Relaxed structures from a DFT study of Re on Mo's site beside a vacancy of Se in free-standing monolayer 2H-MoSe2

They can include metastable forms and reference structures, such as a clean host or a free molecule. Learned potentials proposed many of the starting structures, and made any amorphous part.

A slab (Mo35ReSe71, charge +2, net moment 5 μB), relaxed in r2SCAN+rVV10:
107
Lattice="19.822 0 0 -9.911 17.1663 0 0 0 19" pbc="T T F"
Se 3.364 1.894 7.777
Se 16.458 1.894 7.778
Se -1.656 4.808 7.813
Se 1.656 4.809 7.812
Se -8.24 16.181 7.795
Se 8.24 16.181 7.796
Se 0 1.881 7.901
Se 6.625 1.91 7.879
Se 9.911 1.905 7.891
Se 13.197 1.91 7.879
Se 4.967 4.772 7.872
Se 8.264 4.771 7.894
Se 11.559 4.771 7.894
Se 14.855 4.772 7.873
Se -3.313 7.638 7.882
Se 3.313 7.639 7.882
Se 6.613 7.633 7.896
Se 9.911 7.627 7.899
Se 13.209 7.633 7.897
Se 0 7.657 7.864
Se -4.96 10.49 7.893
Se -1.656 10.497 7.893
Se 1.656 10.497 7.893
Se 4.96 10.49 7.892
Se 8.258 10.485 7.894
Se 11.564 10.485 7.894
Se -6.606 13.34 7.873
Se -3.299 13.348 7.89
Se 0 13.35 7.892
Se 3.3 13.349 7.89
Se 6.606 13.34 7.874
Se 9.911 13.335 7.872
Se -4.948 16.203 7.871
Se -1.648 16.211 7.887
Se 1.648 16.211 7.887
Se 4.948 16.203 7.871
Mo 1.749 2.863 9.403
Mo 18.073 2.862 9.404
Re 9.911 17.076 9.39
Mo 3.278 0.017 9.491
Mo 6.603 0.002 9.536
Mo 13.218 0.002 9.536
Mo 16.543 0.016 9.491
Mo 4.943 2.851 9.518
Mo 14.879 2.85 9.518
Mo -3.295 5.711 9.52
Mo 0 5.739 9.503
Mo 3.295 5.711 9.519
Mo 6.605 5.718 9.549
Mo 13.217 5.719 9.549
Mo -1.651 8.578 9.541
Mo 1.65 8.578 9.541
Mo 9.911 11.442 9.548
Mo -8.259 14.323 9.515
Mo -4.966 14.301 9.537
Mo 4.966 14.301 9.537
Mo 8.259 14.323 9.515
Mo 9.911 -0.002 9.552
Mo 8.264 2.862 9.551
Mo 11.558 2.862 9.551
Mo 9.911 5.722 9.559
Mo -4.956 8.584 9.553
Mo 4.957 8.585 9.552
Mo 8.264 8.583 9.559
Mo 11.558 8.583 9.559
Mo -3.311 11.444 9.554
Mo 0 11.445 9.553
Mo 3.311 11.444 9.554
Mo -6.61 11.45 9.551
Mo 6.61 11.45 9.551
Mo -1.65 14.307 9.551
Mo 1.65 14.307 9.551
Se -1.617 4.699 11.142
Se 1.616 4.7 11.142
Se -8.317 16.288 11.129
Se 8.317 16.289 11.129
Se 3.248 1.909 11.166
Se 6.59 1.909 11.194
Se 9.911 1.903 11.215
Se 13.232 1.909 11.195
Se 16.573 1.909 11.167
Se 4.938 4.752 11.186
Se 8.253 4.766 11.215
Se 11.569 4.766 11.215
Se 14.883 4.753 11.186
Se -3.297 7.608 11.197
Se 0 7.617 11.194
Se 3.297 7.608 11.197
Se 6.605 7.626 11.213
Se 9.911 7.627 11.223
Se 13.217 7.626 11.214
Se -4.96 10.492 11.215
Se -1.655 10.484 11.208
Se 1.656 10.484 11.208
Se 4.96 10.491 11.215
Se 8.26 10.497 11.215
Se 11.562 10.497 11.215
Se -6.625 13.374 11.198
Se -3.312 13.359 11.206
Se 0 13.352 11.214
Se 3.312 13.359 11.206
Se 6.626 13.374 11.198
Se 9.911 13.372 11.18
Se -4.988 16.226 11.173
Se -1.662 16.217 11.208
Se 1.662 16.217 11.208
Se 4.987 16.225 11.173

A slab (Mo35ReSe71, charge +2, net moment 1 μB), relaxed in r2SCAN+rVV10:
107
Lattice="19.822 0 0 -9.911 17.1663 0 0 0 19" pbc="T T F"
Se -0.001 1.895 7.744
Se 3.29 1.938 7.848
Se 16.531 1.937 7.843
Se -8.292 16.222 7.846
Se 8.293 16.223 7.843
Se 6.604 1.917 7.912
Se 9.909 1.912 7.925
Se 13.217 1.92 7.911
Se -1.665 4.734 7.861
Se 1.665 4.73 7.863
Se 4.957 4.769 7.909
Se 8.258 4.775 7.931
Se 11.563 4.772 7.93
Se 14.86 4.769 7.909
Se -3.306 7.618 7.915
Se -0.002 7.615 7.897
Se 3.306 7.619 7.917
Se 6.612 7.628 7.932
Se 9.909 7.629 7.938
Se 13.211 7.631 7.932
Se -4.965 10.486 7.927
Se -1.657 10.485 7.919
Se 1.657 10.482 7.918
Se 4.961 10.486 7.929
Se 8.26 10.491 7.928
Se 11.562 10.489 7.93
Se -3.307 13.349 7.916
Se -0.002 13.348 7.918
Se 9.909 13.345 7.902
Se -6.62 13.356 7.905
Se 3.307 13.352 7.914
Se 6.621 13.353 7.906
Se -4.963 16.214 7.889
Se -1.655 16.22 7.914
Se 1.655 16.217 7.914
Se 4.96 16.215 7.892
Re -0.001 0.097 9.429
Mo 3.256 0.029 9.505
Mo 16.57 0.03 9.504
Mo -1.573 2.785 9.463
Mo 1.567 2.783 9.468
Mo 0.002 5.664 9.519
Mo -8.28 14.341 9.547
Mo 8.278 14.346 9.546
Mo 6.585 0.006 9.563
Mo 9.912 0 9.577
Mo 13.231 0.012 9.563
Mo 4.928 2.861 9.559
Mo 8.251 2.866 9.584
Mo 11.568 2.862 9.583
Mo 14.898 2.859 9.557
Mo 3.293 5.693 9.561
Mo 6.595 5.716 9.588
Mo 9.913 5.719 9.595
Mo 13.222 5.72 9.587
Mo 16.526 5.693 9.56
Mo -4.95 8.573 9.586
Mo -1.649 8.563 9.569
Mo 1.644 8.561 9.569
Mo 4.955 8.572 9.586
Mo 8.259 8.59 9.595
Mo 11.56 8.585 9.595
Mo -3.312 11.441 9.578
Mo 0.003 11.434 9.575
Mo 3.307 11.447 9.578
Mo -6.615 11.463 9.583
Mo 6.615 11.459 9.583
Mo 9.911 11.453 9.583
Mo -4.974 14.315 9.561
Mo -1.656 14.314 9.572
Mo 1.655 14.309 9.572
Mo 4.975 14.311 9.561
Se -8.344 16.341 11.144
Se 8.344 16.343 11.146
Se 3.199 1.903 11.176
Se 6.576 1.906 11.227
Se 9.909 1.904 11.239
Se 13.247 1.909 11.227
Se 16.625 1.902 11.175
Se -1.601 4.654 11.164
Se 1.6 4.652 11.167
Se 4.931 4.751 11.235
Se 8.25 4.766 11.25
Se 14.887 4.751 11.232
Se -3.286 7.597 11.231
Se -0.003 7.568 11.207
Se 3.286 7.599 11.23
Se 13.221 7.627 11.25
Se -4.961 10.492 11.24
Se -1.653 10.477 11.23
Se 1.653 10.474 11.231
Se 4.957 10.493 11.239
Se 8.259 10.507 11.249
Se 11.563 10.504 11.248
Se -6.633 13.394 11.226
Se -3.317 13.362 11.226
Se -0.002 13.35 11.229
Se 3.317 13.365 11.227
Se 6.634 13.392 11.224
Se 9.909 13.387 11.222
Se -5.011 16.238 11.197
Se -1.669 16.222 11.228
Se 1.669 16.219 11.228
Se 5.009 16.24 11.193
Se 11.572 4.763 11.25
Se 6.602 7.625 11.251
Se 9.909 7.629 11.256

A slab (Mo35ReSe71, charge +1), relaxed in r2SCAN+rVV10:
107
Lattice="19.822 0 0 -9.911 17.1663 0 0 0 19" pbc="T T F"
Se 0.001 1.897 7.747
Se 3.292 1.936 7.847
Se 16.529 1.937 7.844
Se -8.293 16.222 7.848
Se 8.295 16.222 7.848
Se 6.603 1.918 7.911
Se 9.91 1.915 7.923
Se 13.217 1.918 7.91
Se -1.665 4.733 7.859
Se 1.665 4.732 7.861
Se 4.961 4.772 7.911
Se 8.26 4.773 7.93
Se 11.56 4.773 7.929
Se 14.86 4.772 7.909
Se -3.309 7.618 7.915
Se 0 7.616 7.9
Se 3.309 7.617 7.916
Se 6.611 7.629 7.932
Se 9.911 7.631 7.936
Se 13.211 7.63 7.931
Se -4.964 10.488 7.927
Se -1.656 10.483 7.917
Se 1.655 10.483 7.917
Se 4.963 10.487 7.927
Se 8.261 10.488 7.929
Se 11.56 10.488 7.929
Se -3.309 13.349 7.914
Se 3.308 13.349 7.913
Se 9.911 13.345 7.903
Se -6.62 13.354 7.909
Se 0 13.35 7.915
Se 6.619 13.354 7.907
Se -4.961 16.216 7.891
Se -1.654 16.218 7.914
Se 1.653 16.218 7.913
Se 4.96 16.216 7.889
Re 0.001 0.1 9.432
Mo 3.254 0.027 9.505
Mo 16.567 0.028 9.503
Mo -1.574 2.787 9.462
Mo 1.573 2.787 9.465
Mo 0 5.661 9.517
Mo -8.281 14.343 9.547
Mo 8.28 14.342 9.546
Mo 6.589 0.009 9.561
Mo 9.911 0.004 9.573
Mo 13.233 0.009 9.56
Mo 4.926 2.862 9.557
Mo 8.251 2.862 9.581
Mo 11.57 2.862 9.58
Mo 14.895 2.862 9.555
Mo 3.291 5.691 9.559
Mo 6.602 5.718 9.585
Mo 9.911 5.722 9.592
Mo 13.22 5.718 9.584
Mo 16.53 5.691 9.557
Mo -1.651 8.562 9.566
Mo 1.65 8.562 9.566
Mo 4.953 8.575 9.584
Mo 8.259 8.585 9.593
Mo 11.563 8.585 9.593
Mo 14.869 8.575 9.583
Mo -3.308 11.443 9.576
Mo 0 11.438 9.571
Mo 3.308 11.443 9.575
Mo 6.617 11.457 9.581
Mo 9.911 11.455 9.582
Mo 13.205 11.457 9.582
Mo -4.972 14.317 9.56
Mo -1.658 14.308 9.569
Mo 1.657 14.309 9.568
Mo 4.973 14.317 9.558
Se -8.344 16.341 11.146
Se 8.343 16.34 11.143
Se 3.201 1.903 11.173
Se 6.576 1.907 11.224
Se 9.911 1.906 11.235
Se 13.246 1.907 11.223
Se 16.62 1.903 11.171
Se -1.601 4.654 11.164
Se 1.6 4.654 11.165
Se 4.934 4.754 11.229
Se 8.252 4.764 11.246
Se 11.569 4.764 11.245
Se 14.887 4.754 11.228
Se -3.289 7.598 11.226
Se 0 7.569 11.201
Se 3.288 7.598 11.227
Se 6.601 7.626 11.247
Se 13.221 7.626 11.246
Se -4.958 10.494 11.236
Se -1.651 10.475 11.226
Se 1.651 10.476 11.226
Se 4.958 10.494 11.235
Se 8.26 10.503 11.245
Se 11.561 10.502 11.245
Se -6.632 13.391 11.221
Se -3.317 13.362 11.223
Se 0 13.353 11.224
Se 3.317 13.362 11.222
Se 6.631 13.392 11.22
Se 9.911 13.386 11.222
Se -5.008 16.24 11.193
Se -1.666 16.219 11.222
Se 1.667 16.219 11.222
Se 5.008 16.241 11.191
Se 9.911 7.631 11.253

A slab (Mo35ReSe71, charge +1, net moment 2 μB), relaxed in r2SCAN+rVV10:
107
Lattice="19.822 0 0 -9.911 17.1663 0 0 0 19" pbc="T T F"
Se -0.001 1.877 7.819
Se 3.297 1.933 7.833
Se 16.524 1.933 7.833
Se -1.669 4.759 7.824
Se 1.669 4.76 7.823
Se -8.25 16.187 7.785
Se 8.249 16.187 7.786
Se 6.606 1.916 7.881
Se 9.911 1.914 7.897
Se 13.216 1.916 7.882
Se 4.958 4.771 7.885
Se 8.26 4.77 7.898
Se 11.562 4.77 7.898
Se 14.864 4.771 7.886
Se -3.309 7.623 7.881
Se 0 7.627 7.868
Se 3.309 7.624 7.881
Se 6.61 7.625 7.894
Se 9.911 7.624 7.899
Se 13.212 7.625 7.894
Se -4.958 10.485 7.888
Se -1.654 10.489 7.882
Se 1.654 10.489 7.882
Se 4.958 10.485 7.888
Se 8.258 10.48 7.885
Se 11.563 10.48 7.885
Se -6.606 13.341 7.866
Se 6.605 13.341 7.867
Se 9.911 13.332 7.857
Se -3.305 13.352 7.88
Se 0 13.355 7.885
Se 3.305 13.352 7.88
Se -4.961 16.22 7.867
Se -1.653 16.219 7.886
Se 1.653 16.219 7.886
Se 4.96 16.22 7.867
Re 9.911 17.115 9.368
Mo 3.256 0.02 9.486
Mo 6.593 0.009 9.533
Mo 9.911 0.003 9.547
Mo 13.228 0.009 9.534
Mo 16.565 0.02 9.486
Mo -1.597 2.873 9.458
Mo 1.596 2.874 9.457
Mo 4.938 2.858 9.532
Mo 14.883 2.858 9.533
Mo -3.288 5.707 9.534
Mo 0 5.68 9.492
Mo 3.287 5.707 9.533
Mo -1.653 8.572 9.533
Mo 1.652 8.572 9.533
Mo 4.954 8.576 9.547
Mo 14.867 8.576 9.547
Mo -3.306 11.445 9.54
Mo 0 11.442 9.539
Mo 3.306 11.445 9.541
Mo 6.613 11.448 9.54
Mo 9.911 11.442 9.535
Mo 13.208 11.448 9.54
Mo -8.267 14.322 9.501
Mo -4.969 14.311 9.526
Mo -1.658 14.309 9.54
Mo 1.657 14.309 9.54
Mo 4.969 14.311 9.527
Mo 8.267 14.322 9.501
Mo 8.251 2.862 9.552
Mo 11.57 2.863 9.553
Mo 6.603 5.72 9.553
Mo 9.911 5.719 9.559
Mo 13.218 5.72 9.554
Mo 8.258 8.582 9.553
Mo 11.564 8.582 9.553
Se 3.212 1.921 11.14
Se 16.609 1.921 11.141
Se -8.334 16.29 11.111
Se 8.334 16.291 11.112
Se 6.584 1.905 11.2
Se 9.911 1.907 11.208
Se 13.237 1.905 11.201
Se -1.604 4.706 11.167
Se 1.603 4.706 11.167
Se 4.937 4.76 11.196
Se 8.253 4.765 11.214
Se 11.568 4.765 11.215
Se 14.884 4.759 11.196
Se -3.292 7.614 11.195
Se 0 7.591 11.171
Se 3.291 7.614 11.195
Se 6.602 7.628 11.211
Se 9.911 7.631 11.213
Se 13.219 7.628 11.211
Se -4.958 10.493 11.199
Se -1.652 10.483 11.193
Se 1.651 10.483 11.194
Se 4.958 10.493 11.199
Se 8.261 10.498 11.203
Se 11.561 10.498 11.203
Se -6.628 13.375 11.181
Se -3.317 13.36 11.192
Se 0 13.353 11.195
Se 3.316 13.36 11.193
Se 6.628 13.375 11.181
Se 9.911 13.37 11.168
Se -5.002 16.234 11.166
Se -1.665 16.217 11.197
Se 1.664 16.217 11.197
Se 5.002 16.234 11.167

A slab (Mo35ReSe71, net moment 1 μB), relaxed in r2SCAN+rVV10:
107
Lattice="19.822 0 0 -9.911 17.1663 0 0 0 19" pbc="T T F"
Se 0.013 1.875 7.74
Se 3.308 1.922 7.84
Se 1.665 4.768 7.832
Se -8.273 16.219 7.838
Se 8.25 16.196 7.813
Se 6.611 1.915 7.914
Se 9.915 1.914 7.937
Se 13.222 1.917 7.922
Se 16.539 1.932 7.861
Se -1.657 4.726 7.868
Se 4.964 4.775 7.906
Se 8.265 4.771 7.94
Se 11.567 4.77 7.946
Se 14.868 4.768 7.923
Se -3.306 7.614 7.926
Se -0.004 7.631 7.898
Se 3.309 7.629 7.913
Se 6.612 7.631 7.935
Se 9.915 7.628 7.948
Se 13.216 7.625 7.946
Se -4.96 10.485 7.939
Se -1.658 10.489 7.926
Se 1.65 10.491 7.921
Se 4.958 10.488 7.929
Se 8.26 10.485 7.932
Se 11.564 10.485 7.938
Se -3.307 13.35 7.925
Se 3.299 13.349 7.917
Se 6.605 13.344 7.904
Se 9.91 13.34 7.895
Se -6.613 13.351 7.91
Se -0.004 13.353 7.926
Se -4.954 16.214 7.892
Se -1.652 16.217 7.925
Se 1.648 16.218 7.924
Se 4.944 16.212 7.889
Re 19.762 0.041 9.387
Mo 1.571 2.853 9.429
Mo 3.273 0.026 9.505
Mo 16.551 0.012 9.5
Mo -1.533 2.78 9.472
Mo 4.932 2.866 9.546
Mo 0.005 5.682 9.514
Mo 3.287 5.7 9.547
Mo 8.267 14.336 9.532
Mo 11.541 14.338 9.534
Mo 6.591 0.007 9.567
Mo 9.91 0.003 9.586
Mo 13.228 0.004 9.568
Mo 8.253 2.86 9.59
Mo 11.575 2.859 9.594
Mo 14.901 2.858 9.564
Mo -3.282 5.685 9.566
Mo 6.601 5.721 9.586
Mo 9.914 5.72 9.604
Mo 13.227 5.715 9.599
Mo -4.949 8.573 9.596
Mo -1.65 8.569 9.572
Mo 1.65 8.571 9.566
Mo 4.952 8.578 9.584
Mo 8.259 8.585 9.598
Mo 11.566 8.584 9.604
Mo -3.307 11.445 9.586
Mo -0.002 11.441 9.58
Mo 3.304 11.445 9.579
Mo -6.615 11.457 9.588
Mo 6.612 11.454 9.581
Mo 9.908 11.454 9.581
Mo -4.971 14.318 9.565
Mo -1.658 14.309 9.581
Mo 1.653 14.308 9.578
Mo 4.964 14.313 9.559
Se 3.185 1.926 11.148
Se -8.368 16.348 11.111
Se 8.324 16.324 11.141
Se 6.568 1.91 11.226
Se 9.911 1.906 11.247
Se 13.254 1.902 11.233
Se 16.641 1.894 11.17
Se -1.576 4.65 11.171
Se 1.597 4.675 11.171
Se 14.901 4.747 11.238
Se 4.925 4.754 11.219
Se -3.28 7.593 11.234
Se 0.002 7.579 11.202
Se 3.286 7.597 11.222
Se 6.597 7.626 11.248
Se -4.958 10.495 11.245
Se -1.651 10.478 11.235
Se 1.65 10.477 11.23
Se 4.955 10.494 11.237
Se 8.258 10.506 11.246
Se 11.559 10.507 11.249
Se -6.639 13.398 11.22
Se -3.321 13.364 11.233
Se -0.001 13.353 11.235
Se 3.316 13.361 11.228
Se 6.629 13.389 11.215
Se 9.906 13.393 11.209
Se -5.007 16.242 11.2
Se -1.669 16.221 11.233
Se 1.664 16.217 11.233
Se 5.001 16.234 11.195
Se 8.248 4.764 11.251
Se 11.574 4.761 11.257
Se 9.91 7.631 11.26
Se 13.225 7.624 11.258

A slab (Mo35ReSe71, net moment 3 μB), relaxed in r2SCAN+rVV10:
107
Lattice="19.822 0 0 -9.911 17.1663 0 0 0 19" pbc="T T F"
Se 3.34 1.904 7.803
Se 16.481 1.906 7.808
Se -1.664 4.792 7.819
Se 1.661 4.79 7.816
Se -8.246 16.188 7.804
Se 8.243 16.189 7.807
Se -0.004 1.882 7.886
Se 6.618 1.908 7.866
Se 9.912 1.908 7.881
Se 13.205 1.909 7.872
Se 4.957 4.77 7.872
Se 8.26 4.768 7.88
Se 11.562 4.769 7.882
Se 14.863 4.77 7.876
Se -3.307 7.632 7.876
Se 0 7.631 7.873
Se 3.306 7.633 7.873
Se 6.607 7.63 7.88
Se 9.911 7.629 7.884
Se 13.214 7.629 7.882
Se -4.957 10.49 7.883
Se -1.653 10.491 7.879
Se 1.653 10.492 7.879
Se 4.957 10.491 7.883
Se 8.258 10.489 7.881
Se 11.563 10.488 7.88
Se -6.607 13.346 7.869
Se -3.302 13.349 7.876
Se 6.605 13.347 7.872
Se 9.91 13.344 7.869
Se 0.001 13.352 7.88
Se 3.303 13.351 7.878
Se -4.952 16.209 7.863
Se -1.649 16.212 7.876
Se 1.651 16.213 7.878
Se 4.953 16.212 7.87
Mo 1.692 2.871 9.424
Mo 18.128 2.875 9.429
Re 9.911 17.099 9.397
Mo 3.282 0.011 9.49
Mo 6.604 0.003 9.525
Mo 9.911 0 9.536
Mo 13.218 0.005 9.53
Mo 16.542 0.016 9.497
Mo 4.952 2.848 9.513
Mo 8.257 2.86 9.535
Mo 11.564 2.86 9.538
Mo 14.87 2.85 9.52
Mo -3.292 5.716 9.523
Mo -0.001 5.699 9.506
Mo 3.29 5.715 9.519
Mo 6.605 5.721 9.533
Mo 9.91 5.72 9.539
Mo 13.214 5.721 9.537
Mo -4.955 8.58 9.539
Mo -1.653 8.581 9.532
Mo 1.654 8.58 9.531
Mo 4.954 8.58 9.537
Mo 8.257 8.584 9.539
Mo 11.563 8.584 9.54
Mo -3.304 11.446 9.537
Mo 0 11.443 9.536
Mo 3.304 11.446 9.538
Mo 6.612 11.45 9.538
Mo 9.911 11.446 9.534
Mo 13.21 11.449 9.537
Mo -8.261 14.323 9.512
Mo -4.96 14.307 9.526
Mo -1.654 14.306 9.535
Mo 1.654 14.307 9.536
Mo 4.961 14.307 9.53
Mo 8.26 14.323 9.514
Se -8.314 16.29 11.126
Se 8.317 16.29 11.129
Se 3.247 1.914 11.15
Se 6.593 1.906 11.185
Se 9.91 1.906 11.194
Se 13.227 1.907 11.19
Se 16.576 1.917 11.159
Se -1.622 4.704 11.159
Se 1.622 4.7 11.155
Se 4.94 4.756 11.173
Se 8.254 4.766 11.194
Se 11.565 4.767 11.197
Se 14.879 4.758 11.179
Se -3.296 7.615 11.19
Se 0.001 7.604 11.175
Se 3.296 7.613 11.188
Se 6.603 7.626 11.195
Se 9.91 7.629 11.196
Se 13.217 7.627 11.197
Se -4.957 10.493 11.194
Se -1.652 10.486 11.193
Se 1.651 10.485 11.193
Se 4.956 10.492 11.194
Se 8.261 10.495 11.195
Se 11.562 10.495 11.196
Se -6.62 13.372 11.184
Se -3.31 13.357 11.19
Se -0.001 13.353 11.192
Se 3.309 13.357 11.192
Se 6.62 13.371 11.186
Se 9.911 13.37 11.174
Se -4.982 16.227 11.166
Se -1.66 16.216 11.189
Se 1.658 16.215 11.192
Se 4.983 16.228 11.17

A slab (Mo35ReSe71, charge +1), relaxed in HSE06:
107
Lattice="19.6876 0 0 -9.8438 17.05 0 0 0 19" pbc="T T F"
Se 0 1.888 7.755
Se 3.269 1.926 7.851
Se 6.559 1.906 7.917
Se 9.844 1.902 7.931
Se 13.128 1.905 7.917
Se 16.418 1.926 7.851
Se -1.655 4.701 7.865
Se 1.655 4.701 7.865
Se 4.928 4.74 7.916
Se 8.205 4.741 7.937
Se 11.482 4.741 7.937
Se 14.76 4.74 7.916
Se -3.287 7.568 7.921
Se 0 7.566 7.905
Se 3.287 7.568 7.921
Se 6.567 7.578 7.938
Se 9.844 7.579 7.944
Se 13.121 7.578 7.938
Se -4.93 10.417 7.934
Se -1.644 10.413 7.923
Se 1.644 10.413 7.924
Se 4.93 10.417 7.934
Se 8.206 10.417 7.936
Se 11.482 10.417 7.936
Se -6.574 13.263 7.914
Se -3.285 13.259 7.92
Se 0 13.26 7.923
Se 3.285 13.259 7.92
Se 6.574 13.263 7.915
Se 9.844 13.254 7.909
Se -8.238 16.112 7.853
Se -4.926 16.106 7.895
Se -1.642 16.108 7.92
Se 1.642 16.108 7.921
Se 4.926 16.106 7.896
Se 8.238 16.112 7.854
Re 0.001 0.1 9.433
Mo 3.231 0.026 9.502
Mo 16.457 0.026 9.503
Mo -1.565 2.771 9.461
Mo 1.565 2.771 9.46
Mo 0 5.624 9.516
Mo -8.224 14.246 9.546
Mo 8.224 14.245 9.546
Mo 6.544 0.009 9.559
Mo 9.844 0.004 9.573
Mo 13.143 0.009 9.56
Mo 4.893 2.843 9.554
Mo 8.195 2.843 9.58
Mo 11.493 2.843 9.581
Mo 14.795 2.843 9.555
Mo 3.269 5.653 9.556
Mo 6.557 5.68 9.584
Mo 9.844 5.684 9.593
Mo 13.131 5.68 9.584
Mo 16.418 5.653 9.556
Mo -1.64 8.505 9.565
Mo 1.64 8.505 9.565
Mo 4.92 8.517 9.583
Mo 8.203 8.528 9.593
Mo 11.485 8.527 9.593
Mo 14.768 8.517 9.583
Mo -3.285 11.366 9.575
Mo 0 11.36 9.571
Mo 3.285 11.366 9.575
Mo 6.572 11.38 9.581
Mo 9.844 11.378 9.581
Mo 13.115 11.38 9.58
Mo -4.938 14.219 9.558
Mo -1.646 14.212 9.569
Mo 1.646 14.212 9.569
Mo 4.938 14.22 9.558
Se -8.283 16.228 11.14
Se 8.284 16.227 11.14
Se 3.179 1.889 11.163
Se 6.53 1.895 11.215
Se 9.844 1.894 11.228
Se 13.157 1.895 11.216
Se 16.509 1.889 11.164
Se -1.59 4.625 11.156
Se 1.59 4.625 11.156
Se 4.901 4.722 11.22
Se 8.196 4.731 11.238
Se 11.491 4.732 11.238
Se 14.787 4.722 11.221
Se -3.266 7.547 11.218
Se 0 7.519 11.192
Se 3.266 7.547 11.218
Se 6.556 7.574 11.239
Se 9.844 7.579 11.245
Se 13.132 7.574 11.239
Se -4.924 10.423 11.228
Se -1.64 10.405 11.218
Se 1.64 10.405 11.218
Se 4.924 10.423 11.228
Se 8.205 10.432 11.238
Se 11.483 10.432 11.238
Se -6.586 13.301 11.212
Se -3.295 13.272 11.215
Se 0 13.262 11.217
Se 3.295 13.272 11.215
Se 6.586 13.301 11.212
Se 9.844 13.295 11.214
Se -4.974 16.13 11.183
Se -1.656 16.11 11.215
Se 1.655 16.11 11.215
Se 4.974 16.131 11.184

A slab (Mo35ReSe71, net moment 1 μB), relaxed in HSE06:
107
Lattice="19.6876 0 0 -9.8438 17.05 0 0 0 19" pbc="T T F"
Se 0.017 1.87 7.756
Se 3.298 1.901 7.842
Se 1.654 4.744 7.836
Se 8.195 16.087 7.821
Se 6.569 1.9 7.916
Se 9.848 1.9 7.935
Se 13.132 1.904 7.922
Se 16.424 1.92 7.862
Se -1.646 4.692 7.877
Se 4.931 4.743 7.909
Se 8.209 4.74 7.938
Se 11.488 4.739 7.943
Se 14.766 4.736 7.924
Se -3.283 7.563 7.929
Se -0.004 7.577 7.905
Se 3.286 7.579 7.916
Se 6.567 7.581 7.935
Se 9.848 7.578 7.946
Se 13.126 7.575 7.945
Se -4.927 10.414 7.941
Se -1.647 10.416 7.929
Se 1.639 10.418 7.924
Se 4.925 10.418 7.931
Se 8.205 10.416 7.933
Se 11.485 10.416 7.939
Se -6.569 13.262 7.917
Se -3.285 13.258 7.929
Se -0.005 13.26 7.928
Se 3.276 13.257 7.919
Se 6.562 13.256 7.91
Se 9.843 13.253 7.904
Se -8.218 16.111 7.853
Se -4.92 16.102 7.9
Se -1.641 16.105 7.926
Se 1.636 16.106 7.924
Se 4.909 16.101 7.892
Re 19.62 0.046 9.399
Mo 1.583 2.838 9.423
Mo 3.256 0.023 9.51
Mo 16.436 0.011 9.499
Mo -1.541 2.752 9.47
Mo 4.905 2.846 9.542
Mo 0.003 5.643 9.517
Mo 3.267 5.664 9.544
Mo 8.211 14.241 9.535
Mo 11.463 14.239 9.537
Mo 6.549 0.005 9.564
Mo 9.843 0.002 9.579
Mo 13.136 0.004 9.561
Mo 8.199 2.842 9.582
Mo 11.496 2.84 9.585
Mo 14.797 2.839 9.559
Mo 16.424 5.647 9.562
Mo 6.558 5.684 9.579
Mo 9.847 5.683 9.594
Mo 13.135 5.677 9.59
Mo -4.916 8.515 9.59
Mo -1.639 8.511 9.57
Mo 1.639 8.513 9.563
Mo 4.919 8.521 9.579
Mo 8.203 8.528 9.591
Mo 11.487 8.526 9.596
Mo -6.57 11.379 9.584
Mo -3.285 11.366 9.583
Mo -0.002 11.363 9.576
Mo 3.281 11.366 9.574
Mo 6.567 11.376 9.577
Mo 9.841 11.377 9.578
Mo -4.935 14.219 9.565
Mo -1.646 14.211 9.577
Mo 1.642 14.21 9.573
Mo 4.928 14.215 9.555
Se 3.177 1.914 11.143
Se -8.308 16.233 11.109
Se 8.256 16.212 11.143
Se 6.529 1.898 11.213
Se 9.845 1.894 11.231
Se 13.161 1.89 11.219
Se 16.516 1.876 11.165
Se -1.572 4.617 11.159
Se 1.592 4.646 11.163
Se 4.897 4.723 11.207
Se 8.194 4.733 11.235
Se 11.494 4.73 11.241
Se 14.794 4.716 11.226
Se -3.261 7.542 11.223
Se 0.002 7.529 11.194
Se 3.266 7.547 11.212
Se 6.554 7.575 11.234
Se 9.843 7.579 11.244
Se 13.134 7.572 11.243
Se -4.925 10.422 11.233
Se -1.64 10.406 11.224
Se 1.639 10.406 11.22
Se 4.922 10.423 11.225
Se 8.202 10.433 11.234
Se 11.48 10.434 11.236
Se -6.592 13.304 11.213
Se -3.296 13.271 11.223
Se -0.001 13.262 11.223
Se 3.291 13.269 11.216
Se 6.581 13.297 11.205
Se 9.839 13.3 11.204
Se -4.967 16.129 11.193
Se -1.655 16.11 11.222
Se 1.652 16.107 11.219
Se 4.962 16.123 11.183
